Relaxed structures from a DFT study of the gas-phase reaction MoOF4 + cyclo[OSiH2OSiH2OSiH2OSiH2] → MoO(OSiH2OSiH2OSiH2OSiH2F)F3; second reactant: a molecular model of a siloxane ring of four Si, surface modeled: silica

They can include metastable forms and fragments. Learned potentials proposed many of the starting structures.

A free molecule (4 F, 8 H, 1 Mo, 5 O and 4 Si atoms, singlet), relaxed in ωB97X-D3(BJ):
22
pbc="F F F"
Mo -2.145 -0.442 0.085
F -2.741 1.158 0.812
F -2.145 -1.087 1.837
F -1.539 0.628 -1.325
O -3.535 -1.068 -0.511
O -0.909 -1.708 -0.422
Si 0.616 -1.979 -1.019
H 0.614 -3.332 -1.604
H 1.574 -1.85 0.101
O 0.942 -0.893 -2.176
Si 1.342 0.68 -2.401
H 2.704 0.729 -2.971
H 0.351 1.31 -3.295
O 1.397 1.452 -0.959
Si 0.533 1.904 0.337
H -0.6 2.767 -0.029
H 1.436 2.542 1.313
O -0.081 0.52 1.064
Si 0.372 -0.207 2.491
H 0.325 -1.667 2.345
H -0.411 0.345 3.607
F 1.903 0.199 2.722

The reactants' complex (4 F, 8 H, 1 Mo, 5 O and 4 Si atoms, singlet), relaxed in ωB97X-D3(BJ):
22
pbc="F F F"
Mo 0.149 -2.115 1.415
F -0.348 -1.518 3.085
F 0.808 -2.019 -0.317
F 1.893 -2.076 2.006
F -1.461 -1.45 0.776
O -0.196 -3.707 1.524
O 0.61 0.255 1.135
Si -0.649 1.326 1.454
H -1.475 0.737 2.517
H -0.018 2.6 1.856
O -1.498 1.588 0.1
Si -2.114 0.896 -1.254
H -2.533 2.009 -2.136
H -3.243 0.011 -0.914
O -0.96 0.012 -1.997
Si 0.565 0.215 -2.544
H 0.573 1.216 -3.634
H 1.083 -1.09 -2.995
O 1.507 0.826 -1.348
Si 1.949 0.671 0.202
H 2.398 1.992 0.688
H 2.96 -0.379 0.383
